Relaxed surfaces of Ta2PtC (P63/mmc)

Miller indices refer to the conventional cell with roughly a = 3.1 Å, c = 13.1 Å. A slab's termination, or an adsorbate's site, needn't be the most stable one. Unless it was free, the lattice is the bulk crystal's, which may come from another functional.

A (0001) slab with Pt beyond the crystal's formula (2 C, 3 Pt and 4 Ta atoms), relaxed in r2SCAN:
9
Lattice="3.1006 0 0 -1.5503 2.6852 0 0 0 28.5103" pbc="T T F"
Pt 0 1.79 7.6
Ta 1.55 0.895 9.597
C 0 0 10.846
Ta 0 1.79 12.073
Pt 1.55 0.895 14.255
Ta 0 1.79 16.437
C 0 0 17.665
Ta 1.55 0.895 18.913
Pt 0 1.79 20.91

A (0001) slab (4 C, 4 Pt and 8 Ta atoms), relaxed in r2SCAN:
16
Lattice="3.1006 0 0 0 5.3704 0 0 0 28.5103" pbc="T T F"
Pt 1.55 4.558 7.709
Ta 1.55 0.902 9.625
Ta 0 3.527 9.596
C 0 5.367 10.829
C 1.55 2.672 10.885
Ta 0 1.788 12.097
Ta 1.55 4.466 12.065
Pt 0 3.574 14.235
Pt 1.55 0.889 14.275
Ta 0 1.781 16.445
Ta 1.55 4.473 16.413
C 0 5.357 17.625
C 1.55 2.682 17.681
Ta 1.55 0.842 18.914
Ta 0 3.587 18.885
Pt 0 1.873 20.801
